Relaxed surfaces of Cu5Sn4 (P21/c)

Miller indices refer to the conventional cell with roughly a = 9.9 Å, b = 7.3 Å, c = 9.8 Å, beta = 117.9°. A slab's termination, or an adsorbate's site, needn't be the most stable one. Unless it was free, the lattice is the bulk crystal's, which may come from another functional.

A (10-1) slab (40 Cu and 32 Sn atoms), relaxed in r2SCAN:
72
Lattice="7.3059 0 0 0 10.1641 0 0 0 29.5188" pbc="T T F"
Sn 0.651 6.468 7.132
Sn 0.259 1.31 7.349
Sn 2.956 4.034 7.309
Sn 2.936 8.715 7.368
Cu 5.123 0.07 7.509
Cu 2.883 1.279 7.458
Cu 5.15 2.549 7.545
Cu 5.39 5.114 7.631
Cu 5.373 7.608 7.61
Sn 6.673 9.125 9.261
Cu 1.764 2.569 9.386
Sn 6.65 3.64 9.407
Cu 1.64 5.125 9.4
Cu 1.777 0.045 9.508
Sn 3.998 6.391 9.532
Cu 6.695 6.37 9.498
Cu 1.666 7.672 9.555
Sn 4.172 1.304 9.756
Sn 3.015 3.898 11.362
Cu 5.516 5.129 11.544
Cu 5.648 7.679 11.484
Sn 3.246 8.921 11.509
Cu 5.632 0.047 11.635
Sn 0.656 1.517 11.608
Cu 0.624 8.978 11.623
Cu 5.511 2.618 11.655
Sn 0.711 6.25 11.773
Cu 1.879 0.056 13.599
Cu 4.297 3.87 13.649
Sn 4.361 6.6 13.553
Sn 4.337 1.164 13.688
Cu 1.991 2.615 13.654
Sn 6.907 3.887 13.702
Cu 1.858 7.712 13.734
Cu 1.992 5.162 13.805
Sn 6.665 8.961 13.904
Sn 0.641 1.36 15.615
Cu 5.314 5.158 15.714
Cu 5.448 2.609 15.785
Sn 0.399 6.434 15.817
Sn 2.968 9.156 15.831
Cu 5.427 0.101 15.92
Cu 3.009 6.451 15.87
Cu 5.315 7.706 15.865
Sn 2.945 3.721 15.966
Sn 6.595 4.071 17.746
Cu 1.674 0.11 17.883
Cu 6.681 1.343 17.896
Cu 1.795 7.703 17.864
Sn 6.649 8.804 17.911
Sn 4.06 1.4 18.009
Cu 1.657 2.642 18.035
Cu 1.79 5.192 17.974
Sn 4.291 6.423 18.157
Sn 3.133 9.017 19.763
Cu 5.529 0.111 20.011
Cu 5.64 2.649 19.964
Sn 3.308 3.929 19.987
Cu 0.61 3.951 20.021
Cu 5.666 5.196 20.119
Sn 0.656 6.681 20.111
Cu 5.542 7.752 20.133
Sn 0.633 1.196 20.258
Cu 1.933 2.713 21.909
Cu 1.916 5.207 21.888
Cu 2.183 0.087 22.01
Cu 2.156 7.772 21.974
Cu 4.423 9.042 22.061
Sn 4.37 1.606 22.151
Sn 4.35 6.287 22.21
Sn 7.047 9.01 22.17
Sn 6.655 3.853 22.387

A (10-1) slab with H added as an adsorbate (40 Cu, 1 H and 32 Sn atoms), relaxed in r2SCAN with the first 36 atoms held:
73
Lattice="7.3059 0 0 0 10.1641 0 0 0 29.5188" pbc="T T F"
Sn 0.651 6.468 5.882
Sn 0.259 1.31 6.099
Sn 2.956 4.034 6.059
Sn 2.936 8.715 6.118
Cu 2.883 1.279 6.208
Cu 5.123 0.07 6.259
Cu 5.15 2.549 6.295
Cu 5.39 5.114 6.381
Cu 5.373 7.608 6.36
Sn 6.673 9.125 8.011
Cu 1.764 2.569 8.136
Sn 6.65 3.64 8.157
Cu 1.64 5.125 8.15
Cu 6.695 6.37 8.248
Cu 1.777 0.045 8.258
Sn 3.998 6.391 8.282
Cu 1.666 7.672 8.305
Sn 4.172 1.304 8.506
Sn 3.015 3.898 10.112
Cu 5.648 7.679 10.234
Cu 5.516 5.129 10.294
Sn 3.246 8.921 10.259
Cu 5.632 0.047 10.385
Sn 0.656 1.517 10.358
Cu 5.511 2.618 10.405
Cu 0.624 8.978 10.373
Sn 0.711 6.25 10.523
Cu 1.879 0.056 12.349
Sn 4.361 6.6 12.303
Sn 4.337 1.164 12.438
Cu 1.991 2.615 12.404
Cu 4.297 3.87 12.399
Sn 6.907 3.887 12.452
Cu 1.858 7.712 12.484
Cu 1.992 5.162 12.555
Sn 6.665 8.961 12.654
Sn 0.636 1.358 14.346
Cu 5.453 2.611 14.527
Cu 5.315 5.157 14.451
Sn 0.394 6.438 14.55
Cu 3.005 6.448 14.612
Cu 5.311 7.707 14.597
Sn 2.973 9.16 14.565
Cu 5.425 0.1 14.658
Sn 2.951 3.714 14.701
Sn 6.62 4.077 16.469
Cu 1.652 0.111 16.602
Cu 6.679 1.348 16.622
Cu 1.772 7.703 16.587
Sn 4.059 1.386 16.749
Cu 1.806 5.192 16.714
Sn 6.63 8.807 16.655
Cu 1.667 2.64 16.777
Sn 4.29 6.448 16.886
Sn 3.108 9.027 18.455
Cu 5.671 2.663 18.671
Sn 3.328 3.931 18.698
Cu 5.498 0.119 18.785
Cu 0.634 3.96 18.757
Cu 5.693 5.195 18.798
Sn 0.657 6.715 18.868
Cu 5.508 7.76 18.889
Sn 0.626 1.167 18.998
Cu 1.939 2.709 20.617
Cu 1.931 5.212 20.61
Cu 2.173 0.116 20.802
Cu 2.15 7.772 20.773
Cu 4.381 9.043 20.814
Sn 4.398 1.692 20.853
Sn 4.385 6.21 20.909
Sn 6.977 9.016 20.917
Sn 6.677 3.876 21.12
H 2.936 9.021 21.703

A (10-1) slab with H added as an adsorbate (40 Cu, 1 H and 32 Sn atoms), relaxed in r2SCAN with the first 36 atoms held:
73
Lattice="7.3059 0 0 0 10.1641 0 0 0 29.5188" pbc="T T F"
Sn 0.651 6.468 5.882
Sn 0.259 1.31 6.099
Sn 2.956 4.034 6.059
Sn 2.936 8.715 6.118
Cu 2.883 1.279 6.208
Cu 5.123 0.07 6.259
Cu 5.15 2.549 6.295
Cu 5.39 5.114 6.381
Cu 5.373 7.608 6.36
Sn 6.673 9.125 8.011
Cu 1.764 2.569 8.136
Sn 6.65 3.64 8.157
Cu 1.64 5.125 8.15
Cu 6.695 6.37 8.248
Cu 1.777 0.045 8.258
Sn 3.998 6.391 8.282
Cu 1.666 7.672 8.305
Sn 4.172 1.304 8.506
Sn 3.015 3.898 10.112
Cu 5.648 7.679 10.234
Cu 5.516 5.129 10.294
Sn 3.246 8.921 10.259
Cu 5.632 0.047 10.385
Sn 0.656 1.517 10.358
Cu 5.511 2.618 10.405
Cu 0.624 8.978 10.373
Sn 0.711 6.25 10.523
Cu 1.879 0.056 12.349
Sn 4.361 6.6 12.303
Sn 4.337 1.164 12.438
Cu 1.991 2.615 12.404
Cu 4.297 3.87 12.399
Sn 6.907 3.887 12.452
Cu 1.858 7.712 12.484
Cu 1.992 5.162 12.555
Sn 6.665 8.961 12.654
Sn 0.635 1.355 14.349
Cu 5.449 2.608 14.526
Cu 5.315 5.157 14.456
Sn 0.395 6.44 14.549
Cu 3.01 6.457 14.608
Cu 5.312 7.708 14.602
Sn 2.979 9.166 14.561
Cu 5.435 0.097 14.664
Sn 2.954 3.716 14.7
Sn 6.608 4.068 16.474
Cu 1.688 0.113 16.636
Cu 6.694 1.331 16.631
Cu 1.808 7.693 16.626
Sn 6.68 8.793 16.631
Sn 4.064 1.403 16.743
Cu 1.638 2.639 16.737
Cu 1.778 5.188 16.672
Sn 4.285 6.437 16.887
Sn 3.157 9.02 18.493
Sn 3.286 3.913 18.625
Cu 5.577 0.097 18.719
Cu 5.627 2.643 18.667
Cu 0.589 3.944 18.787
Cu 5.639 5.193 18.804
Cu 5.598 7.749 18.846
Sn 0.698 6.625 18.896
Sn 0.656 1.237 19.019
Cu 2.203 0.082 20.732
Cu 1.981 2.729 20.716
Cu 1.975 5.169 20.719
Cu 2.186 7.768 20.709
Sn 4.408 1.546 20.841
Cu 4.455 9.029 20.779
Sn 4.391 6.325 20.916
Sn 7.072 9.007 20.895
Sn 6.537 3.868 21.112
H 2.391 3.944 21.736

A (10-1) slab with H added as an adsorbate (40 Cu, 1 H and 32 Sn atoms), relaxed in r2SCAN with the first 36 atoms held:
73
Lattice="7.3059 0 0 0 10.1641 0 0 0 29.5188" pbc="T T F"
Sn 0.651 6.468 5.882
Sn 0.259 1.31 6.099
Sn 2.956 4.034 6.059
Sn 2.936 8.715 6.118
Cu 2.883 1.279 6.208
Cu 5.123 0.07 6.259
Cu 5.15 2.549 6.295
Cu 5.39 5.114 6.381
Cu 5.373 7.608 6.36
Sn 6.673 9.125 8.011
Cu 1.764 2.569 8.136
Sn 6.65 3.64 8.157
Cu 1.64 5.125 8.15
Cu 6.695 6.37 8.248
Cu 1.777 0.045 8.258
Sn 3.998 6.391 8.282
Cu 1.666 7.672 8.305
Sn 4.172 1.304 8.506
Sn 3.015 3.898 10.112
Cu 5.648 7.679 10.234
Cu 5.516 5.129 10.294
Sn 3.246 8.921 10.259
Cu 5.632 0.047 10.385
Sn 0.656 1.517 10.358
Cu 5.511 2.618 10.405
Cu 0.624 8.978 10.373
Sn 0.711 6.25 10.523
Cu 1.879 0.056 12.349
Sn 4.361 6.6 12.303
Sn 4.337 1.164 12.438
Cu 1.991 2.615 12.404
Cu 4.297 3.87 12.399
Sn 6.907 3.887 12.452
Cu 1.858 7.712 12.484
Cu 1.992 5.162 12.555
Sn 6.665 8.961 12.654
Sn 0.63 1.36 14.333
Cu 5.45 2.611 14.537
Cu 5.32 5.157 14.455
Sn 0.391 6.433 14.542
Cu 3.002 6.447 14.604
Cu 5.305 7.707 14.593
Sn 2.978 9.16 14.558
Cu 5.428 0.101 14.655
Sn 2.952 3.719 14.706
Sn 6.605 4.075 16.498
Cu 1.665 0.112 16.577
Cu 6.667 1.346 16.603
Cu 1.783 7.699 16.572
Sn 6.652 8.798 16.627
Cu 1.8 5.177 16.735
Sn 4.05 1.403 16.751
Cu 1.656 2.649 16.759
Sn 4.277 6.436 16.872
Sn 3.121 9.012 18.475
Cu 5.529 0.107 18.715
Cu 5.682 2.65 18.717
Cu 0.598 3.949 18.806
Sn 3.304 3.863 18.8
Cu 5.626 5.198 18.815
Sn 0.638 6.679 18.812
Cu 5.534 7.748 18.84
Sn 0.654 1.187 18.927
Cu 1.884 5.244 20.603
Cu 2.169 0.096 20.725
Cu 1.903 2.67 20.726
Cu 2.101 7.8 20.688
Cu 4.395 9.063 20.774
Sn 4.393 1.595 20.871
Sn 4.287 6.35 20.875
Sn 7.011 9.023 20.861
Sn 6.697 3.798 21.232
H 0.805 2.406 21.848

A (10-1) slab with CO added as an adsorbate (1 C, 40 Cu, 1 O and 32 Sn atoms), relaxed in r2SCAN with the first 36 atoms held:
74
Lattice="7.3059 0 0 0 10.1641 0 0 0 29.5188" pbc="T T F"
Sn 0.651 6.468 5.882
Sn 0.259 1.31 6.099
Sn 2.956 4.034 6.059
Sn 2.936 8.715 6.118
Cu 2.883 1.279 6.208
Cu 5.123 0.07 6.259
Cu 5.15 2.549 6.295
Cu 5.39 5.114 6.381
Cu 5.373 7.608 6.36
Sn 6.673 9.125 8.011
Cu 1.764 2.569 8.136
Sn 6.65 3.64 8.157
Cu 1.64 5.125 8.15
Cu 6.695 6.37 8.248
Cu 1.777 0.045 8.258
Sn 3.998 6.391 8.282
Cu 1.666 7.672 8.305
Sn 4.172 1.304 8.506
Sn 3.015 3.898 10.112
Cu 5.648 7.679 10.234
Cu 5.516 5.129 10.294
Sn 3.246 8.921 10.259
Cu 5.632 0.047 10.385
Sn 0.656 1.517 10.358
Cu 5.511 2.618 10.405
Cu 0.624 8.978 10.373
Sn 0.711 6.25 10.523
Cu 1.879 0.056 12.349
Sn 4.361 6.6 12.303
Sn 4.337 1.164 12.438
Cu 1.991 2.615 12.404
Cu 4.297 3.87 12.399
Sn 6.907 3.887 12.452
Cu 1.858 7.712 12.484
Cu 1.992 5.162 12.555
Sn 6.665 8.961 12.654
Sn 0.636 1.36 14.349
Cu 5.45 2.61 14.532
Cu 5.314 5.155 14.462
Sn 0.396 6.434 14.554
Cu 3.011 6.45 14.605
Cu 5.316 7.707 14.597
Sn 2.978 9.162 14.558
Cu 5.433 0.097 14.658
Sn 2.958 3.712 14.703
Sn 6.63 4.072 16.48
Cu 1.683 0.116 16.623
Cu 6.682 1.332 16.621
Cu 1.809 7.694 16.615
Sn 6.681 8.795 16.627
Sn 4.057 1.403 16.738
Cu 1.789 5.187 16.678
Cu 1.641 2.644 16.753
Sn 4.285 6.441 16.879
Sn 3.136 9.023 18.498
Sn 3.289 3.918 18.648
Cu 5.563 0.102 18.717
Cu 5.627 2.643 18.652
Cu 0.602 3.947 18.841
Cu 5.644 5.199 18.775
Cu 5.591 7.751 18.835
Sn 0.695 6.639 18.873
Sn 0.65 1.232 18.997
Cu 2.182 0.09 20.748
Cu 1.993 2.72 20.739
Cu 1.996 5.19 20.732
Cu 2.177 7.764 20.722
Sn 4.404 1.53 20.849
Cu 4.446 9.036 20.767
Sn 4.421 6.359 20.919
Sn 7.066 9.007 20.883
Sn 6.435 3.872 21.095
C 2.266 3.974 22.261
O 2.454 3.951 23.4

A (10-1) slab with CO added as an adsorbate (1 C, 40 Cu, 1 O and 32 Sn atoms), relaxed in r2SCAN with the first 36 atoms held:
74
Lattice="7.3059 0 0 0 10.1641 0 0 0 29.5188" pbc="T T F"
Sn 0.651 6.468 5.882
Sn 0.259 1.31 6.099
Sn 2.956 4.034 6.059
Sn 2.936 8.715 6.118
Cu 2.883 1.279 6.208
Cu 5.123 0.07 6.259
Cu 5.15 2.549 6.295
Cu 5.39 5.114 6.381
Cu 5.373 7.608 6.36
Sn 6.673 9.125 8.011
Cu 1.764 2.569 8.136
Sn 6.65 3.64 8.157
Cu 1.64 5.125 8.15
Cu 6.695 6.37 8.248
Cu 1.777 0.045 8.258
Sn 3.998 6.391 8.282
Cu 1.666 7.672 8.305
Sn 4.172 1.304 8.506
Sn 3.015 3.898 10.112
Cu 5.648 7.679 10.234
Cu 5.516 5.129 10.294
Sn 3.246 8.921 10.259
Cu 5.632 0.047 10.385
Sn 0.656 1.517 10.358
Cu 5.511 2.618 10.405
Cu 0.624 8.978 10.373
Sn 0.711 6.25 10.523
Cu 1.879 0.056 12.349
Sn 4.361 6.6 12.303
Sn 4.337 1.164 12.438
Cu 1.991 2.615 12.404
Cu 4.297 3.87 12.399
Sn 6.907 3.887 12.452
Cu 1.858 7.712 12.484
Cu 1.992 5.162 12.555
Sn 6.665 8.961 12.654
Sn 0.636 1.363 14.346
Cu 5.318 5.155 14.443
Cu 5.451 2.611 14.531
Sn 0.396 6.432 14.549
Cu 3.005 6.448 14.606
Cu 5.314 7.705 14.603
Sn 2.98 9.161 14.56
Cu 5.435 0.101 14.65
Sn 2.957 3.718 14.71
Sn 6.625 4.078 16.478
Cu 1.683 0.121 16.622
Cu 6.691 1.338 16.62
Cu 1.802 7.699 16.585
Sn 6.671 8.797 16.621
Sn 4.057 1.408 16.731
Cu 1.796 5.179 16.726
Cu 1.644 2.65 16.758
Sn 4.281 6.433 16.871
Sn 3.148 9.018 18.467
Cu 5.649 2.65 18.635
Cu 5.571 0.097 18.693
Sn 3.285 3.861 18.746
Cu 5.619 5.195 18.773
Sn 0.645 6.672 18.81
Cu 5.55 7.748 18.839
Cu 0.592 3.934 18.853
Sn 0.655 1.226 18.996
Cu 1.928 5.248 20.58
Cu 2.212 0.07 20.697
Cu 2.146 7.775 20.677
Sn 4.465 1.532 20.805
Cu 1.962 2.703 20.785
Cu 4.437 9.019 20.767
Sn 4.341 6.322 20.912
Sn 7.058 9 20.87
Sn 6.448 3.954 21.103
C 1.864 2.873 22.611
O 1.907 2.958 23.748
